Relaxed point defects in WN18 (P-3)

Each is one defect in a periodic cell, named by the atoms that it adds and removes. Nearby atoms may have rearranged, and its site needn't be the most stable one. Unless it was free, the lattice is the bulk crystal's, which may come from another functional.

One interstitial Cu atom (CuN108W6, charge +1), loosely relaxed in r2SCAN+rVV10:
115
Lattice="9.2773 0 -7.2616 -4.6387 8.0344 -7.2616 4.6387 8.0344 7.2616" pbc="T T T"
N 5.643 6.424 -8.56
N 5.527 9.69 -8.56
N -0.258 6.919 -8.459
N 2.753 7.978 -8.545
N 6.122 12.835 -8.464
N 4.575 4.333 -8.358
N 8.052 4.339 -8.448
N 5.144 5.401 -8.436
N 2.107 8.917 -8.429
N 6.661 9.779 -8.434
N 7.87 9.832 -8.35
N 1.457 9.939 -8.356
W 0.044 5.34 -7.256
W 9.273 5.397 -7.257
W 4.606 13.366 -7.263
N 1.444 6.188 -6.178
N 7.843 6.182 -6.175
N 4.649 11.735 -6.177
N 8.445 1.558 -6.068
N 8.857 2.641 -6.114
N 5.854 3.68 -6.051
N 9.326 3.74 -6.122
N -1.415 6.132 -6.128
N 2.649 6.282 -6.088
N -2.139 7.083 -6.118
N 7.156 7.178 -6.094
N -2.877 7.975 -6.068
N 0.263 9.162 -6.05
N 4.122 10.647 -6.088
N 6.019 14.243 -6.136
N 7.204 14.389 -6.12
N 8.347 14.579 -6.067
N 3.151 3.248 -6.007
N 3.781 6.397 -5.958
N 6.486 8.099 -5.973
N 9.534 9.149 -6.011
N 3.65 9.611 -5.958
N 7.807 11.275 -6.043
N 1.229 11.723 -6.022
N 5.469 0.934 -5.011
N 2.694 2.847 -4.96
N 5.767 4.261 -4.993
N 0.813 8.95 -4.993
N 10.103 8.953 -4.961
N -1.927 10.866 -5.018
N 7.347 10.901 -4.987
N 1.115 12.315 -4.971
N 10.376 12.315 -5.024
N 6.004 0.697 -4.023
N 2.211 2.51 -3.973
N 5.735 4.837 -3.998
N 1.329 8.692 -3.998
N 10.634 8.702 -3.973
N -2.397 10.525 -4.025
N 6.867 10.582 -3.993
N 1.068 12.901 -3.984
N 10.317 12.894 -4.032
N 8.207 3.171 -3.283
N 2.411 5.486 -3.269
N -1.358 7.37 -3.289
N 7.947 7.381 -3.268
N 3.547 11.238 -3.263
N 7.058 13.556 -3.292
N -1.043 3.17 -3.229
N 11.68 5.549 -3.243
N 3.272 15.369 -3.239
N 8.16 3.757 -2.296
N 1.929 5.167 -2.275
N 11.207 5.207 -2.253
N -0.826 7.118 -2.302
N 8.464 7.122 -2.274
N 3.512 11.811 -2.267
N 6.578 13.22 -2.303
N -1.101 3.751 -2.239
N 3.807 15.134 -2.249
N 5.63 6.46 -1.304
N -0.256 6.921 -1.252
N 2.792 7.969 -1.293
N 5.493 9.669 -1.308
N 6.125 12.821 -1.254
N 0.931 1.495 -1.189
N 8.045 4.348 -1.246
N 1.469 4.793 -1.22
N 5.159 5.424 -1.176
N 9.015 6.909 -1.217
N 12.154 8.094 -1.192
N 2.123 8.89 -1.17
N 6.624 9.784 -1.177
N 3.421 12.39 -1.208
N 0.828 14.514 -1.19
N 2.074 1.683 -1.144
N 3.26 1.829 -1.136
N 4.632 4.335 -1.09
N 11.416 8.987 -1.143
N 1.436 9.886 -1.088
N 7.83 9.878 -1.085
N 10.693 9.937 -1.135
N -0.051 12.331 -1.141
N 0.417 13.431 -1.147
Cu 0 0.001 0
W 4.671 2.704 -0.007
W 0.001 10.673 -0.009
W 9.232 10.729 -0.011
N 7.82 6.135 1.09
N 1.408 6.237 1.086
N 4.701 11.738 1.096
N 3.154 3.234 1.19
N 2.617 6.291 1.17
N 7.17 7.156 1.165
N 9.533 9.152 1.199
N 4.134 10.669 1.173
N 1.223 11.73 1.184
N 3.752 6.381 1.297
N 6.523 8.094 1.284
N 3.635 9.646 1.295

One interstitial Cu atom (CuN108W6, charge +3, atomic moments summing to 1.6 μB), loosely relaxed in r2SCAN+rVV10:
115
Lattice="9.2773 0 -7.2616 -4.6387 8.0344 -7.2616 4.6387 8.0344 7.2616" pbc="T T T"
N 5.542 9.705 -8.552
N 5.647 6.406 -8.545
N -0.267 6.909 -8.465
N 2.739 7.982 -8.533
N 6.128 12.846 -8.456
N 8.068 4.336 -8.448
N 5.141 5.387 -8.417
N 2.101 8.923 -8.409
N 6.676 9.778 -8.418
N 4.561 4.323 -8.331
N 7.887 9.81 -8.325
N 1.462 9.953 -8.326
W 0.075 5.333 -7.287
W 4.589 13.342 -7.283
W 4.565 2.705 -7.235
W 9.283 10.636 -7.236
N 1.439 6.185 -6.199
N 7.846 6.194 -6.194
N 4.632 11.737 -6.191
N 8.507 1.539 -6.081
N 8.918 2.63 -6.127
N 9.35 3.733 -6.097
N -1.449 6.12 -6.112
N 2.642 6.293 -6.069
N -2.186 7.047 -6.144
N 7.15 7.181 -6.072
N -2.924 7.951 -6.1
N 4.126 10.64 -6.07
N 6.027 14.264 -6.108
N 7.199 14.441 -6.128
N 8.348 14.636 -6.073
N 3.131 3.239 -5.997
N 5.822 3.689 -6.036
N 9.559 9.133 -5.99
N 0.272 9.193 -6.024
N 7.812 11.235 -6.03
N 1.226 11.744 -6.008
N 3.769 6.413 -5.916
N 6.481 8.097 -5.926
N 3.669 9.602 -5.923
N 5.481 0.948 -5.006
N 5.819 4.289 -4.986
N 0.812 8.907 -4.981
N -1.919 10.859 -5.007
N 7.291 10.927 -4.984
N 1.097 12.329 -4.953
N 10.354 12.309 -5.019
N 2.682 2.827 -4.948
N 10.132 8.945 -4.938
N 6.016 0.719 -4.016
N 2.207 2.483 -3.961
N 5.86 4.882 -4.003
N 1.32 8.588 -4.001
N 10.664 8.7 -3.952
N -2.374 10.52 -4.009
N 6.754 10.663 -4.002
N 1.038 12.907 -3.963
N 10.289 12.879 -4.024
N 8.24 3.163 -3.3
N 2.52 5.408 -3.26
N 11.653 5.555 -3.253
N -1.385 7.37 -3.311
N 7.957 7.485 -3.262
N 3.422 11.19 -3.262
N 7.065 13.582 -3.303
N -1.014 3.187 -3.241
N 3.26 15.348 -3.248
N 8.181 3.741 -2.31
N 1.983 5.144 -2.279
N 11.197 5.214 -2.256
N -0.853 7.124 -2.324
N 8.465 7.164 -2.283
N 3.461 11.783 -2.278
N 6.591 13.241 -2.315
N 3.796 15.12 -2.258
N -1.08 3.758 -2.247
N 8.051 4.327 -1.256
N 5.608 6.468 -1.341
N -0.28 6.936 -1.272
N 2.796 7.973 -1.338
N 5.508 9.657 -1.347
N 6.143 12.831 -1.265
N 0.929 1.434 -1.19
N 3.25 1.805 -1.157
N 1.462 4.837 -1.232
N 5.151 5.43 -1.195
N 9.005 6.876 -1.24
N 12.2 8.118 -1.163
N 2.127 8.89 -1.192
N 6.635 9.778 -1.194
N 10.726 9.949 -1.152
N -0.074 12.339 -1.168
N 3.457 12.382 -1.228
N 0.769 14.533 -1.183
N 2.078 1.628 -1.136
N 4.645 4.333 -1.074
N 11.463 9.022 -1.119
N 1.431 9.877 -1.07
N 7.837 9.887 -1.064
N 0.359 13.443 -1.138
Cu 0 0.001 0
W 4.69 2.726 0.02
W -0.014 5.435 -0.027
N 7.816 6.115 1.061
N 1.39 6.26 1.06
N 7.177 7.145 1.143
N 4.715 11.748 1.067
N 3.148 3.224 1.191
N 2.601 6.292 1.153
N 9.545 9.16 1.201
N 4.134 10.684 1.152
N 1.206 11.733 1.182
N 3.735 6.364 1.287
N 6.539 8.087 1.267
N 3.629 9.665 1.28

One interstitial Cu atom (CuN108W6, charge +2, atomic moments summing to 0.9 μB), loosely relaxed in r2SCAN+rVV10:
115
Lattice="9.2773 0 -7.2616 -4.6387 8.0344 -7.2616 4.6387 8.0344 7.2616" pbc="T T T"
N 5.632 9.605 -8.579
N 8.074 4.371 -8.532
N 5.376 6.496 -8.461
N -0.247 6.908 -8.503
N 6.774 9.777 -8.51
N 7.962 9.911 -8.489
N 6.109 12.853 -8.534
N 4.557 4.293 -8.443
N 4.979 5.402 -8.417
N 2.95 8.111 -8.399
N 2.203 9.006 -8.381
N 1.455 9.922 -8.433
Cu 4.641 8.032 -7.291
N 8.758 2.65 -6.158
N 9.334 3.717 -6.236
N -1.5 6.108 -6.226
N 7.822 6.14 -6.153
N -2.124 7.146 -6.152
N 7.078 7.061 -6.205
N 6.335 7.959 -6.19
N 4.301 10.656 -6.173
N 4.723 11.764 -6.15
N 6.038 14.286 -6.239
N 3.165 3.207 -6.067
N 5.846 3.695 -6.1
N 1.327 6.157 -6.11
N 2.515 6.289 -6.089
N 0.26 9.16 -6.076
N 9.535 9.155 -6.103
N 3.903 9.563 -6.126
N 7.796 11.264 -6.121
N 1.2 11.711 -6.074
N 7.248 14.321 -6.141
N 8.258 1.628 -6.035
N 3.657 6.459 -6.02
N -2.747 8.099 -6.038
N 8.382 14.398 -6.002
N 7.376 10.848 -5.062
N 5.496 0.921 -4.973
N 2.65 2.9 -5.017
N 5.715 4.273 -5.04
N 10.061 8.896 -5.045
N 0.851 8.969 -5.033
N -1.967 10.863 -5.006
N 1.189 12.32 -5.028
N 10.38 12.326 -4.967
N 10.556 8.591 -4.053
N 1.395 8.73 -4.051
N 6.926 10.49 -4.067
N 6.044 0.679 -3.994
N 2.121 2.639 -4.031
N 5.647 4.842 -4.045
N -2.464 10.509 -4.034
N 1.223 12.92 -4.049
N 10.323 12.93 -3.992
N -1.217 3.135 -3.279
N 8.244 3.196 -3.289
N 11.803 5.407 -3.296
N 2.481 5.574 -3.287
N -1.375 7.359 -3.279
N 7.858 7.37 -3.323
N 3.595 11.161 -3.332
N 6.997 13.583 -3.267
N 3.352 15.502 -3.283
N 8.414 7.121 -2.35
N 3.535 11.769 -2.359
N -1.187 3.747 -2.307
N 8.187 3.762 -2.291
N 11.268 5.137 -2.315
N 1.974 5.217 -2.322
N -0.839 7.113 -2.293
N 6.543 13.231 -2.272
N 3.855 15.198 -2.295
N 0.884 1.627 -1.378
N 12.062 7.974 -1.383
N 1.004 14.531 -1.364
N 1.491 4.791 -1.295
N 5.65 6.406 -1.291
N 9.014 6.925 -1.315
N 2.76 7.972 -1.288
N 5.537 9.693 -1.316
N 3.405 12.39 -1.328
N 2.011 1.743 -1.223
N 8.065 4.335 -1.228
N 5.15 5.383 -1.177
N -0.258 6.917 -1.246
N 2.138 8.926 -1.177
N 11.391 8.888 -1.227
N 6.671 9.771 -1.183
N 6.118 12.819 -1.214
N 0.555 13.49 -1.208
N 3.213 1.847 -1.092
N 4.576 4.315 -1.108
N 7.882 9.808 -1.09
N 10.695 9.873 -1.099
N 1.514 9.964 -1.104
N 0.051 12.393 -1.096
W 0.055 5.34 -0.062
W 9.279 5.421 -0.062
W 4.584 2.694 -0.01
W 9.28 10.64 -0.01
W 0.068 10.757 -0.037
W 4.573 13.347 -0.038
N 1.424 6.177 1.029
N 7.865 6.186 1.035
N 4.588 11.709 1.035
N 4.085 10.612 1.147
N 3.146 3.249 1.222
N 2.625 6.286 1.162
N 7.167 7.17 1.163
N 9.543 9.143 1.247
N 3.752 6.408 1.318
N 6.492 8.081 1.317
N 3.638 9.57 1.303
N 1.23 11.709 1.261
